Relaxed point defects in SiInS (R-3m)

Each is one defect in a periodic cell, named by the atoms that it adds and removes. Nearby atoms may have rearranged, and its site needn't be the most stable one. Unless it was free, the lattice is the bulk crystal's, which may come from another functional.

One interstitial Si atom (In16S16Si17, charge +4), loosely relaxed in r2SCAN+rVV10:
49
Lattice="1.9323 -10.0403 0 -9.6613 -3.3468 0 0 -4.4624 -11.2935" pbc="T T T"
Si -5.793 -16.691 -10.884
Si -7.689 -13.387 -10.923
Si -0.011 -13.384 -10.932
Si -5.76 -10.071 -10.877
Si -1.914 -10.063 -10.89
Si -3.843 -6.648 -10.888
Si -0.002 -6.696 -10.818
In -3.86 -13.441 -8.915
In -7.772 -13.282 -8.309
In 0.101 -13.285 -8.325
In -5.928 -10.13 -8.259
In -1.796 -10.067 -8.264
In -7.708 -6.864 -8.264
In -3.938 -6.869 -8.28
In -0.081 -6.7 -8.215
S -5.538 -14.408 -7.123
S -3.846 -11.475 -7.127
S -2.002 -7.872 -7.052
S -4.07 -4.373 -7.139
S -0.041 -4.449 -7.055
S -7.794 -11.174 -7.011
S 0.096 -11.157 -7.032
S -5.813 -7.937 -7.028
Si -3.834 -13.451 -6.136
S -5.779 -9.975 -4.202
S -1.888 -10.009 -4.218
S -7.777 -6.573 -4.198
S -3.837 -6.61 -4.196
S 0.107 -6.6 -4.217
S -7.703 -13.339 -4.114
S -1.919 -3.312 -4.12
S -3.839 -13.401 -4.007
In -5.826 -7.697 -3.11
In -1.828 -7.735 -3.142
In -7.688 -11.095 -2.977
In 0 -11.116 -2.963
In -3.84 -10.947 -3.019
In 0.039 -4.436 -2.963
In -7.9 -4.51 -2.824
In -3.659 -4.531 -2.85
Si -3.851 -11.22 -0.457
Si -5.845 -7.764 -0.517
Si -1.853 -7.762 -0.534
Si -7.727 -11.147 -0.363
Si -1.901 -1.11 -0.354
Si -3.849 -4.442 -0.264
Si 0.016 -4.447 -0.329
Si -7.715 -4.454 -0.232
Si -3.845 -8.903 -0.09

One interstitial Si atom (In16S16Si17, charge -2), loosely relaxed in r2SCAN+rVV10:
49
Lattice="1.9323 -10.0403 0 -9.6613 -3.3468 0 0 -4.4624 -11.2935" pbc="T T T"
Si -1.912 -10.021 -11.127
Si -7.712 -13.407 -10.968
Si -3.83 -13.395 -11.018
Si -0.034 -13.303 -10.967
Si -3.83 -6.704 -11.025
Si 0.009 -6.745 -10.955
Si -5.732 -16.742 -10.872
Si -5.818 -10.085 -10.851
In -1.921 -10.076 -8.537
In -7.713 -13.473 -8.378
In -3.858 -13.423 -8.44
In 0.006 -13.375 -8.43
In -3.836 -6.72 -8.431
In -5.85 -10.104 -8.279
In -0.025 -6.739 -8.31
In -7.716 -6.721 -8.244
S -3.814 -11.197 -7.286
S -0.059 -11.117 -7.255
S -1.981 -7.936 -7.261
S -3.905 -4.49 -7.28
S -5.739 -14.469 -7.186
S -7.731 -11.291 -7.163
S -5.693 -7.856 -7.191
Si -0.048 -4.47 -7.215
S -0.985 -3.874 -5.449
S -3.902 -13.35 -4.269
S -1.899 -10.032 -4.286
S -3.795 -6.68 -4.342
S -7.642 -13.434 -4.221
S -5.728 -10.031 -4.176
S 0.152 -6.871 -4.206
S -7.494 -6.623 -4.205
In 0.131 -4.501 -3.262
In -1.899 -7.778 -3.121
In -7.601 -11.228 -2.968
In -3.767 -11.162 -3.044
In -5.66 -7.797 -3.014
In -4.132 -4.605 -3
In -7.688 -4.47 -2.954
In 0.027 -10.887 -2.947
S -2.106 -3.286 -2.646
Si 0.071 -4.478 -0.592
Si -3.843 -11.171 -0.457
Si -1.938 -7.795 -0.546
Si -7.679 -11.187 -0.384
Si -5.778 -7.816 -0.415
Si -7.717 -4.471 -0.352
Si -3.951 -4.506 -0.416
Si -1.897 -1.035 -0.369

One interstitial Si atom (In16S16Si17, charge -4), loosely relaxed in r2SCAN+rVV10:
49
Lattice="1.9323 -10.0403 0 -9.6613 -3.3468 0 0 -4.4624 -11.2935" pbc="T T T"
Si -5.812 -10.036 -11.054
Si -3.841 -13.368 -10.967
Si 0 -13.357 -10.953
Si -5.8 -16.738 -10.898
Si -7.631 -13.37 -10.896
Si -1.925 -10.026 -10.871
Si -3.858 -6.767 -10.901
Si -0.015 -6.696 -10.806
In -3.931 -13.397 -8.388
In 0.024 -13.423 -8.384
In -5.767 -10.238 -8.438
In -7.758 -13.582 -8.304
In -2.088 -9.91 -8.317
In -7.733 -6.727 -8.291
In -3.886 -6.606 -8.277
In -0.085 -6.728 -8.218
S -7.769 -11.252 -7.202
S -5.819 -7.97 -7.242
S -0.243 -11.24 -7.066
S -0.015 -4.46 -7.07
S -5.706 -14.572 -7.04
S -3.806 -11.267 -6.997
S -1.975 -7.802 -6.955
S -3.892 -4.231 -7.001
Si -1.938 -12.262 -5.646
S -3.801 -6.693 -4.384
S -1.908 -10.24 -4.281
S -2.025 -3.22 -4.308
S -7.779 -13.326 -4.226
S -3.678 -13.309 -4.187
S -5.776 -10.052 -4.229
S -7.685 -6.633 -4.093
S 0.032 -6.547 -4.073
In -5.677 -7.778 -3.095
In -7.719 -11.109 -2.993
In -1.913 -7.869 -3.023
In -3.717 -4.602 -2.993
In -7.702 -4.337 -2.982
In -3.876 -11.098 -2.903
In 0.068 -11.143 -2.907
In -0.056 -4.28 -2.868
Si -5.764 -7.803 -0.509
Si -7.714 -11.135 -0.389
Si -1.924 -7.736 -0.4
Si -7.798 -4.463 -0.393
Si -3.847 -4.472 -0.439
Si -3.85 -11.178 -0.335
Si 0.047 -4.466 -0.253
Si -1.944 -1.126 -0.33

One interstitial Si atom (In16S16Si17, charge -1, atomic moments summing to 0.5 μB), loosely relaxed in r2SCAN+rVV10:
49
Lattice="1.9323 -10.0403 0 -9.6613 -3.3468 0 0 -4.4624 -11.2935" pbc="T T T"
Si -1.901 -10.037 -11.083
Si -3.823 -13.409 -11.005
Si 0.026 -6.761 -10.983
Si -3.827 -6.714 -11.019
Si -5.708 -16.743 -10.949
Si -7.683 -13.425 -10.934
Si 0.032 -13.361 -10.894
Si -5.808 -10.088 -10.867
In -1.965 -10.054 -8.501
In -7.696 -13.461 -8.352
In -3.881 -13.417 -8.423
In -0.051 -6.817 -8.369
In -7.662 -6.653 -8.355
In -3.848 -6.723 -8.43
In -0.038 -13.34 -8.301
In -5.856 -10.094 -8.294
S -3.843 -11.196 -7.262
Si 0.121 -4.555 -7.269
S -5.744 -14.484 -7.155
S -7.744 -11.269 -7.166
S -0.07 -11.066 -7.235
S -2 -7.915 -7.23
S -5.722 -7.841 -7.211
S -3.931 -4.504 -7.25
S -0.947 -3.839 -5.666
S -3.902 -13.358 -4.271
S -1.904 -9.999 -4.276
S -3.816 -6.691 -4.271
S -7.675 -13.398 -4.226
S -5.762 -10.027 -4.194
S 0.091 -6.797 -4.219
S -7.575 -6.647 -4.217
In 0.152 -4.521 -3.158
In -3.79 -11.147 -3.076
In -1.905 -7.778 -3.054
In -7.649 -11.188 -2.989
In -5.716 -7.808 -3.01
In -4.13 -4.585 -2.978
In -7.716 -4.456 -2.986
In 0.014 -10.872 -2.938
S -2.034 -3.301 -2.817
Si -3.816 -11.169 -0.49
Si -1.891 -7.826 -0.459
Si 0.09 -4.512 -0.526
Si -7.673 -11.188 -0.389
Si -5.769 -7.825 -0.412
Si -7.703 -4.484 -0.382
Si -3.926 -4.514 -0.407
Si -1.887 -1.069 -0.365

One interstitial Si atom (In16S16Si17, charge -3, atomic moments summing to 0.4 μB), loosely relaxed in r2SCAN+rVV10:
49
Lattice="1.9323 -10.0403 0 -9.6613 -3.3468 0 0 -4.4624 -11.2935" pbc="T T T"
Si -3.85 -13.371 -10.968
Si 0.013 -13.357 -10.952
Si -5.813 -10.049 -11.023
Si -5.804 -16.736 -10.888
Si -7.627 -13.366 -10.912
Si -1.91 -10.031 -10.913
Si -3.853 -6.729 -10.89
Si -0.008 -6.698 -10.809
In -3.941 -13.431 -8.39
In 0.056 -13.41 -8.379
In -5.816 -10.232 -8.413
In -7.752 -13.622 -8.327
In -2.013 -9.978 -8.347
In -7.762 -6.729 -8.282
In -3.929 -6.652 -8.267
In -0.069 -6.751 -8.222
S -7.768 -11.296 -7.19
S -5.843 -7.973 -7.214
S -3.818 -11.251 -7.063
S -0.025 -4.492 -7.059
S -5.711 -14.581 -7.03
S -0.221 -11.258 -7.034
S -2.003 -7.837 -7.022
S -3.883 -4.276 -7.031
Si -1.942 -12.268 -5.642
S -1.917 -10.195 -4.258
S -3.766 -6.649 -4.326
S -2.036 -3.234 -4.257
S -7.76 -13.316 -4.226
S -3.732 -13.295 -4.188
S -5.769 -10.025 -4.238
S -7.688 -6.606 -4.116
S 0.055 -6.538 -4.106
In -5.683 -7.755 -3.097
In -7.699 -11.098 -2.997
In -1.867 -7.822 -3.035
In -3.8 -4.535 -2.959
In -7.718 -4.337 -2.959
In -3.897 -11.091 -2.907
In 0.079 -11.111 -2.909
In -0.018 -4.281 -2.891
Si -5.764 -7.801 -0.513
Si -7.708 -11.132 -0.396
Si -1.924 -7.769 -0.414
Si -7.79 -4.463 -0.375
Si -3.853 -4.465 -0.395
Si -3.861 -11.175 -0.336
Si 0.06 -4.455 -0.281
Si -1.929 -1.119 -0.331

One interstitial S atom (In16S17Si16, charge +2), loosely relaxed in r2SCAN+rVV10:
49
Lattice="1.9323 -10.0403 0 -9.6613 -3.3468 0 0 -4.4624 -11.2935" pbc="T T T"
Si -5.814 -16.747 -10.963
Si -0.008 -6.691 -10.975
Si -7.83 -13.406 -10.917
Si -4.078 -13.395 -10.883
Si -5.861 -10.027 -10.922
Si -2.02 -9.899 -10.89
Si -3.905 -6.612 -10.942
S -0.924 -13.083 -9.765
In -7.771 -6.685 -8.37
In -0.094 -6.747 -8.38
In -7.789 -13.472 -8.318
In -3.945 -13.425 -8.269
In -5.854 -10.067 -8.332
In -2.006 -10.037 -8.284
In -3.869 -6.675 -8.344
S -7.8 -11.2 -7.229
S -3.913 -11.189 -7.153
S -5.825 -7.816 -7.237
S -5.882 -14.561 -7.123
S -1.989 -7.794 -7.131
S 0.074 -4.57 -7.114
S -0.074 -10.971 -6.942
S -4.129 -4.625 -6.893
In -0.097 -13.412 -6.812
S -7.655 -13.383 -4.278
S -5.699 -9.971 -4.312
S -3.838 -13.353 -4.178
S -7.685 -6.69 -4.216
S -1.912 -3.429 -4.195
S -1.919 -9.986 -4.133
S 0.012 -6.721 -4.127
S -3.716 -6.748 -3.897
In 0.068 -11.155 -3.198
In -7.582 -11.131 -3.189
In -3.87 -11.125 -3.015
In -5.799 -7.839 -2.99
In -7.701 -4.464 -3.039
In 0.111 -4.484 -3.006
In -3.917 -4.444 -2.943
In -1.751 -7.887 -2.809
Si -7.612 -11.074 -0.596
Si -1.94 -1.28 -0.629
Si -7.758 -4.454 -0.45
Si -3.915 -11.12 -0.428
Si -5.941 -7.785 -0.404
Si -0.056 -4.454 -0.42
Si -3.962 -4.387 -0.371
Si 0.194 -9.057 -0.204
Si -2.122 -7.729 -0.083

One interstitial S atom (In16S17Si16, charge +4), loosely relaxed in r2SCAN+rVV10:
49
Lattice="1.9323 -10.0403 0 -9.6613 -3.3468 0 0 -4.4624 -11.2935" pbc="T T T"
Si -1.912 -9.926 -11.056
Si -3.883 -6.676 -10.983
Si -5.81 -16.702 -10.905
Si -7.732 -13.342 -10.88
Si -5.793 -9.982 -10.907
Si 0.01 -6.622 -10.937
S -1.938 -13.18 -9.902
In -1.964 -10.218 -8.478
In -3.851 -6.828 -8.405
In -0.055 -6.764 -8.356
In -7.711 -13.35 -8.308
In -5.881 -10.031 -8.321
In -7.638 -6.697 -8.333
S -1.945 -7.94 -7.243
S -7.756 -11.153 -7.142
S -3.901 -11.024 -7.103
S -0.035 -11.004 -7.087
S -5.754 -7.813 -7.14
S -3.844 -4.619 -7.11
S 0.234 -4.62 -7.065
S -6.026 -14.644 -6.982
In -1.778 -3.345 -6.771
In -3.972 -13.396 -6.718
S -1.942 -10.18 -4.325
S -3.954 -6.663 -4.259
S -7.708 -13.349 -4.2
S -7.659 -6.684 -4.155
S 0.118 -6.675 -4.221
S -1.885 -3.381 -4.159
S -3.885 -13.394 -4.143
S -5.856 -10.019 -4.144
In -1.923 -7.848 -3.651
In -3.906 -11.099 -3.06
In 0.03 -11.109 -3.083
In -7.805 -4.494 -2.968
In -3.856 -4.503 -3.004
In 0.121 -4.48 -2.994
In -7.718 -11.198 -2.916
In -5.792 -7.829 -2.924
Si -1.933 -7.612 -0.749
Si -3.879 -11.209 -0.491
Si -1.951 -1.187 -0.512
Si -7.722 -4.412 -0.394
Si -3.892 -4.42 -0.435
Si 0.047 -4.366 -0.423
Si -7.768 -11.113 -0.29
Si -5.772 -7.76 -0.293
Si -0.135 -8.956 -0.05
Si -3.737 -8.94 -0.024

One interstitial S atom (In16S17Si16, charge -2), relaxed in r2SCAN+rVV10:
49
Lattice="1.9323 -10.0403 0 -9.6613 -3.3468 0 0 -4.4624 -11.2935" pbc="T T T"
Si -3.623 -13.493 -11.241
Si -5.699 -12.316 -11.219
Si -5.694 -16.688 -10.978
Si -1.897 -10.098 -10.983
Si 0.055 -6.696 -10.956
Si 0.081 -13.386 -10.887
Si -5.747 -9.988 -10.851
Si -3.809 -6.729 -10.922
Si -7.739 -13.42 -10.828
S -2.903 -13.934 -9.274
In -4.936 -12.822 -8.433
In -2.015 -10.211 -8.382
In 0.005 -6.716 -8.365
In -7.638 -6.556 -8.372
In -0.064 -13.513 -8.252
In -3.813 -6.583 -8.285
In -7.909 -13.474 -8.219
In -5.837 -9.855 -8.237
S -1.869 -7.956 -7.296
S 0.152 -4.479 -7.286
S -7.758 -11.151 -7.155
S -0.148 -11.272 -7.092
S -5.778 -7.647 -7.105
S -3.935 -10.955 -6.977
S -6.041 -14.604 -6.917
S -3.361 -4.78 -6.716
S -3.818 -13.43 -4.281
S 0.111 -6.597 -4.276
S -1.841 -10.018 -4.24
S -7.7 -13.31 -4.131
S -5.767 -9.936 -4.127
S -3.878 -6.75 -4.061
S -7.654 -6.656 -4.142
S -1.873 -3.275 -4.131
In -3.813 -11.179 -3.188
In -1.801 -7.755 -3.145
In -7.684 -11.064 -2.988
In 0.038 -11.095 -2.957
In -3.822 -4.466 -3.044
In -7.678 -4.422 -3.017
In 0.067 -4.415 -3.005
In -5.824 -7.773 -2.669
Si -3.757 -11.264 -0.624
Si -1.746 -7.8 -0.593
Si -7.668 -11.15 -0.399
Si -3.814 -4.481 -0.436
Si 0.04 -4.471 -0.408
Si -7.675 -4.444 -0.413
Si -1.89 -1.108 -0.38

One interstitial S atom (In16S17Si16, charge +1, atomic moments summing to 0.6 μB), loosely relaxed in r2SCAN+rVV10:
49
Lattice="1.9323 -10.0403 0 -9.6613 -3.3468 0 0 -4.4624 -11.2935" pbc="T T T"
Si -5.796 -16.763 -10.951
Si 0.004 -6.714 -10.966
Si -7.772 -13.425 -10.926
Si -3.944 -13.416 -10.912
Si -5.81 -10.059 -10.942
Si -1.958 -10.001 -10.925
Si -3.872 -6.666 -10.939
S -0.816 -13.013 -9.521
In -5.822 -10.079 -8.352
In -7.765 -6.698 -8.358
In -0.066 -6.736 -8.37
In -7.793 -13.473 -8.317
In -3.888 -13.439 -8.308
In -1.95 -10.078 -8.317
In -3.87 -6.672 -8.333
S -5.858 -14.552 -7.151
S -7.768 -11.195 -7.231
S -3.883 -11.2 -7.177
S -5.818 -7.838 -7.231
S -1.972 -7.814 -7.163
S 0.086 -4.57 -7.077
In -0.108 -13.387 -6.943
S -0.046 -10.916 -6.861
S -4.151 -4.645 -6.849
S -5.768 -9.982 -4.268
S -7.695 -13.366 -4.231
S -3.891 -13.328 -4.171
S -7.738 -6.668 -4.202
S -0.022 -6.696 -4.151
S -1.947 -3.373 -4.197
S -1.971 -9.984 -4.145
S -3.893 -6.666 -4.12
In -7.664 -11.124 -3.117
In 0.013 -11.109 -3.126
In -3.908 -11.109 -2.995
In -5.839 -7.811 -3.002
In -1.96 -7.77 -2.973
In 0.047 -4.467 -3.008
In -7.734 -4.447 -3.013
In -3.944 -4.434 -2.982
Si -7.637 -11.13 -0.533
Si -1.925 -1.238 -0.55
Si -3.884 -11.159 -0.41
Si -5.851 -7.825 -0.405
Si -7.731 -4.48 -0.424
Si -0.016 -4.478 -0.416
Si -3.894 -4.441 -0.393
Si -1.983 -7.812 -0.27
Si 0.104 -9.009 -0.074

One interstitial S atom (In16S17Si16, charge -1, atomic moments summing to 0.5 μB), loosely relaxed in r2SCAN+rVV10:
49
Lattice="1.9323 -10.0403 0 -9.6613 -3.3468 0 0 -4.4624 -11.2935" pbc="T T T"
Si -3.701 -13.44 -11.253
Si -5.712 -16.686 -10.976
Si -1.906 -10.087 -10.986
Si -7.701 -13.411 -10.857
Si 0.052 -13.379 -10.887
Si -5.735 -10.007 -10.89
Si -3.824 -6.701 -10.91
Si 0.048 -6.689 -10.931
S -2.946 -13.868 -9.294
In -1.99 -10.175 -8.39
In -7.664 -6.609 -8.378
In -7.869 -13.451 -8.257
In -0.067 -13.501 -8.251
In -5.832 -9.908 -8.286
In -0.006 -6.71 -8.339
In -3.824 -6.588 -8.272
In -4.761 -12.927 -8.039
S -1.885 -7.935 -7.265
S 0.126 -4.478 -7.25
S -7.737 -11.16 -7.163
S -0.112 -11.238 -7.126
S -5.794 -7.699 -7.137
S -6.091 -14.665 -6.877
S -3.911 -10.883 -6.926
S -3.452 -4.723 -6.746
S -3.822 -13.435 -4.27
S 0.124 -6.605 -4.281
S -1.835 -10.033 -4.238
S -7.686 -13.328 -4.115
S -5.765 -9.973 -4.143
S -7.653 -6.673 -4.101
S -3.842 -6.728 -4.118
S -1.847 -3.294 -4.124
In -3.795 -11.19 -3.162
In -1.785 -7.77 -3.154
In -7.695 -11.084 -2.981
In 0.046 -11.112 -2.952
In -3.809 -4.455 -3.044
In -7.669 -4.421 -2.982
In 0.065 -4.449 -2.972
In -5.757 -7.795 -2.86
Si -3.782 -11.232 -0.601
Si -1.783 -7.792 -0.597
Si -7.688 -11.152 -0.393
Si -3.816 -4.452 -0.435
Si 0.046 -4.468 -0.373
Si -7.677 -4.443 -0.385
Si -1.896 -1.103 -0.374
Si -5.75 -7.812 -0.25

In in place of one Si atom (In17S16Si15, charge +1, atomic moments summing to 1.1 μB), relaxed in r2SCAN+rVV10:
48
Lattice="1.9323 -10.0403 0 -9.6613 -3.3468 0 0 -4.4624 -11.2935" pbc="T T T"
Si -5.703 -16.751 -10.901
Si -7.746 -13.397 -10.886
Si -3.944 -13.369 -10.908
In -0.041 -13.352 -10.931
Si -5.802 -10.037 -10.889
Si -1.99 -9.979 -10.913
Si 0.066 -6.762 -10.897
Si -3.869 -6.673 -10.884
In -7.722 -13.418 -8.287
In -3.899 -13.401 -8.311
In -5.802 -10.077 -8.292
In -1.968 -10.056 -8.316
In 0.013 -6.754 -8.297
In -7.699 -6.718 -8.302
In -3.871 -6.737 -8.286
In 0.008 -13.428 -8.079
S -5.807 -14.546 -7.123
S -7.72 -11.202 -7.116
S -3.868 -11.188 -7.126
S -0.023 -11.13 -7.112
S -5.792 -7.855 -7.123
S -1.93 -7.832 -7.131
S -3.929 -4.508 -7.112
S 0.066 -4.53 -7.111
S -7.714 -13.364 -4.153
S -3.869 -13.34 -4.175
S -5.769 -9.988 -4.184
S -7.741 -6.656 -4.171
S -3.897 -6.638 -4.185
S -1.928 -3.328 -4.161
S -1.912 -9.997 -4.14
S 0 -6.675 -4.13
In -7.697 -11.122 -3.044
In -3.857 -11.122 -3.002
In 0.015 -11.13 -3.018
In -5.807 -7.768 -3.003
In -1.974 -7.753 -3.009
In -7.706 -4.438 -2.993
In -3.88 -4.423 -2.999
In 0.011 -4.431 -2.99
Si -7.496 -11.097 -0.451
Si -3.818 -11.118 -0.405
Si -5.837 -7.794 -0.401
Si -2.109 -7.705 -0.425
Si -7.706 -4.47 -0.396
Si -0.005 -4.515 -0.396
Si -3.898 -4.427 -0.399
Si -1.864 -1.328 -0.426

In in place of one Si atom (In17S16Si15, charge +3), loosely relaxed in r2SCAN+rVV10:
48
Lattice="1.9323 -10.0403 0 -9.6613 -3.3468 0 0 -4.4624 -11.2935" pbc="T T T"
In -0.051 -13.329 -10.994
Si -5.675 -16.767 -10.898
Si -7.777 -13.415 -10.853
Si -3.98 -13.382 -10.894
Si -5.815 -10.035 -10.858
Si -2.001 -9.945 -10.894
Si 0.099 -6.773 -10.883
Si -3.879 -6.638 -10.834
In -7.708 -13.385 -8.256
In -3.937 -13.359 -8.294
In -5.821 -10.052 -8.261
In -2.008 -10.02 -8.297
In 0.008 -6.775 -8.281
In -7.673 -6.686 -8.299
In -3.883 -6.741 -8.234
In -0.011 -13.402 -8.018
S 0.054 -4.508 -7.18
S -5.814 -14.533 -7.106
S -7.732 -11.185 -7.083
S -3.883 -11.162 -7.105
S -0.042 -11.111 -7.149
S -5.807 -7.835 -7.088
S -1.935 -7.815 -7.102
S -3.945 -4.47 -7.145
S -7.704 -13.394 -4.165
S -3.856 -13.362 -4.21
S -5.761 -10.016 -4.182
S -7.739 -6.68 -4.204
S -3.874 -6.659 -4.158
S -1.925 -3.334 -4.152
S -1.898 -10.006 -4.129
S -0.007 -6.692 -4.119
In -7.698 -11.151 -3.095
In -3.846 -11.158 -3.033
In 0.028 -11.137 -3.038
In -5.813 -7.785 -3.033
In -1.96 -7.775 -3.002
In -7.684 -4.469 -3.03
In -3.882 -4.429 -3.015
In 0.024 -4.438 -3.012
Si -7.422 -11.093 -0.476
Si -3.798 -11.11 -0.435
Si -5.832 -7.797 -0.433
Si -2.14 -7.687 -0.381
Si -7.689 -4.479 -0.43
Si -0.005 -4.533 -0.418
Si -3.896 -4.424 -0.418
Si -1.838 -1.396 -0.422

In in place of one Si atom (In17S16Si15, charge -1), relaxed in r2SCAN+rVV10:
48
Lattice="1.9323 -10.0403 0 -9.6613 -3.3468 0 0 -4.4624 -11.2935" pbc="T T T"
Si -5.737 -16.722 -10.959
Si -7.711 -13.396 -10.961
Si -3.914 -13.362 -10.96
Si -5.8 -10.037 -10.95
Si -1.978 -10.01 -10.965
Si 0.021 -6.751 -10.96
Si -3.848 -6.703 -10.966
In 0.004 -13.39 -10.902
In -7.761 -13.443 -8.359
In -3.865 -13.437 -8.359
In -5.798 -10.084 -8.356
In -1.924 -10.077 -8.362
In -7.749 -6.741 -8.358
In -3.872 -6.705 -8.362
In -0.001 -6.717 -8.357
In -0.014 -13.429 -8.169
S -5.816 -14.547 -7.193
S -7.725 -11.204 -7.195
S -3.861 -11.198 -7.194
S -5.794 -7.856 -7.2
S -1.941 -7.835 -7.195
S -0.016 -11.121 -7.086
S -3.947 -4.537 -7.083
S 0.063 -4.543 -7.094
S -7.715 -13.348 -4.175
S -3.871 -13.327 -4.17
S -5.755 -9.969 -4.233
S -1.917 -9.996 -4.171
S 0.01 -6.675 -4.165
S -7.736 -6.647 -4.169
S -3.895 -6.633 -4.227
S -1.929 -3.348 -4.225
In 0.013 -11.155 -3.029
In -7.674 -11.101 -3.026
In -3.859 -11.094 -3.004
In -5.788 -7.767 -3.013
In -1.967 -7.751 -3.02
In -7.722 -4.419 -2.996
In -3.865 -4.425 -3.019
In -0.003 -4.438 -3.009
Si -7.586 -11.104 -0.464
Si -2.058 -7.736 -0.454
Si -1.903 -1.261 -0.468
Si -3.823 -11.134 -0.409
Si -5.834 -7.786 -0.411
Si -7.729 -4.459 -0.404
Si 0.006 -4.506 -0.412
Si -3.902 -4.436 -0.416

In in place of one Si atom (In17S16Si15, charge +2, atomic moments summing to 0.5 μB), loosely relaxed in r2SCAN+rVV10:
48
Lattice="1.9323 -10.0403 0 -9.6613 -3.3468 0 0 -4.4624 -11.2935" pbc="T T T"
In -0.029 -13.307 -11.059
Si -5.695 -16.753 -10.911
Si -7.731 -13.391 -10.892
Si -3.956 -13.371 -10.913
Si -5.805 -10.042 -10.868
Si -2.003 -9.953 -10.926
Si 0.102 -6.782 -10.878
Si -3.899 -6.685 -10.842
In -7.694 -13.435 -8.3
In -3.926 -13.395 -8.316
In -5.813 -10.093 -8.269
In -1.998 -10.067 -8.333
In 0.028 -6.811 -8.274
In -7.684 -6.709 -8.315
In -3.898 -6.789 -8.244
In -0.006 -13.485 -8.107
S -0.03 -11.186 -7.211
S -3.932 -4.513 -7.158
S 0.052 -4.542 -7.175
S -5.804 -14.557 -7.106
S -7.717 -11.245 -7.087
S -3.868 -11.199 -7.113
S -5.828 -7.874 -7.088
S -1.932 -7.862 -7.121
S -3.87 -13.331 -4.192
S -5.749 -9.975 -4.205
S -7.742 -6.651 -4.185
S -3.883 -6.608 -4.197
S -7.729 -13.367 -4.116
S -1.886 -9.989 -4.105
S -0.006 -6.648 -4.136
S -1.932 -3.263 -4.078
In -7.686 -11.095 -3.087
In -3.854 -11.12 -3.01
In -5.796 -7.751 -3.03
In -1.975 -7.728 -3.026
In -7.695 -4.439 -3.001
In -3.897 -4.405 -2.994
In 0.021 -4.412 -2.986
In 0.017 -11.076 -2.917
Si -7.46 -11.077 -0.482
Si -3.811 -11.115 -0.411
Si -5.828 -7.78 -0.428
Si -2.134 -7.678 -0.424
Si -7.694 -4.473 -0.4
Si 0.003 -4.526 -0.396
Si -3.918 -4.423 -0.4
Si -1.862 -1.346 -0.279

In in place of one S atom (In17S15Si16, charge +1), relaxed in r2SCAN+rVV10:
48
Lattice="1.9323 -10.0403 0 -9.6613 -3.3468 0 0 -4.4624 -11.2935" pbc="T T T"
Si -5.783 -16.786 -11.016
Si -7.713 -13.42 -10.882
Si -3.904 -13.404 -10.943
Si -0.005 -13.384 -10.877
Si -5.802 -10.052 -10.946
Si -3.87 -6.684 -10.944
Si 0.033 -6.646 -10.912
Si -1.98 -10.029 -10.846
In -7.637 -7.192 -8.43
In -3.758 -6.695 -8.356
In -7.706 -13.536 -8.302
In -3.962 -13.531 -8.328
In -5.68 -10.17 -8.338
In 0.415 -6.477 -8.322
In -0.139 -13.335 -8.225
In -1.934 -9.949 -8.248
S -5.867 -14.903 -7.252
S -1.687 -7.601 -7.254
S -7.571 -11.317 -7.151
S -5.574 -7.948 -7.173
S -3.802 -11.283 -7.144
S -0.049 -11.088 -7.089
S -3.966 -4.518 -7.122
In -0.148 -4.166 -6.171
S -7.774 -13.31 -4.211
S -3.874 -13.342 -4.238
S -5.821 -10.015 -4.21
S -1.941 -9.939 -4.16
S -7.919 -6.742 -4.21
S -3.927 -6.642 -4.194
S -0.061 -6.523 -4.135
S -1.92 -3.285 -4.011
In -7.76 -4.407 -3.109
In -7.743 -11.093 -3.008
In -3.873 -11.119 -3.033
In -5.841 -7.81 -3.041
In -2.013 -7.729 -2.964
In -3.952 -4.441 -2.984
In -0.015 -11.011 -2.949
In -0.054 -4.425 -2.719
Si -7.713 -4.501 -0.51
Si -7.74 -11.166 -0.394
Si -3.868 -11.158 -0.437
Si -5.83 -7.81 -0.418
Si -3.877 -4.453 -0.395
Si -1.927 -1.1 -0.356
Si -1.958 -7.789 -0.343
Si -0.01 -4.46 -0.19

In in place of one S atom (In17S15Si16, charge +3), relaxed in r2SCAN+rVV10:
48
Lattice="1.9323 -10.0403 0 -9.6613 -3.3468 0 0 -4.4624 -11.2935" pbc="T T T"
Si -5.81 -16.75 -11.088
Si 0.01 -13.399 -11.089
Si 0 -6.604 -10.956
Si -3.867 -13.403 -10.904
Si -5.783 -10.049 -10.933
Si -3.878 -6.703 -10.936
Si -7.687 -13.405 -10.849
Si -1.967 -10.06 -10.803
In -0.238 -13.326 -8.522
In -7.524 -6.661 -8.527
In 0.004 -6.772 -8.363
In -7.708 -13.477 -8.257
In -3.878 -13.424 -8.278
In -5.806 -10.101 -8.327
In -3.839 -6.741 -8.325
In -1.99 -10.108 -8.195
S -5.831 -7.85 -7.165
S -5.793 -14.661 -7.103
S 0.017 -11.285 -7.116
S -7.763 -11.187 -7.146
S -3.931 -11.229 -7.067
S -1.897 -7.808 -7.112
S -3.819 -4.514 -7.126
In 0.04 -4.306 -5.983
S -3.82 -13.369 -4.202
S -7.721 -13.312 -4.239
S -5.764 -9.999 -4.241
S -1.91 -9.974 -4.211
S -3.904 -6.661 -4.223
S -7.851 -6.743 -4.061
S -0.028 -6.52 -4.071
S -1.814 -3.381 -4.107
In -7.678 -11.084 -3.069
In -3.835 -11.127 -3.055
In 0.026 -11.075 -3.069
In -7.731 -4.378 -3.074
In -5.758 -7.838 -2.992
In -2.009 -7.769 -3.007
In -3.884 -4.485 -2.989
In -0.027 -4.433 -2.63
Si -7.732 -11.115 -0.467
Si -7.698 -4.49 -0.465
Si -1.963 -1.142 -0.459
Si -3.852 -11.143 -0.437
Si -5.794 -7.813 -0.379
Si -1.966 -7.784 -0.394
Si -3.846 -4.468 -0.377
Si -0.005 -4.458 -0.1
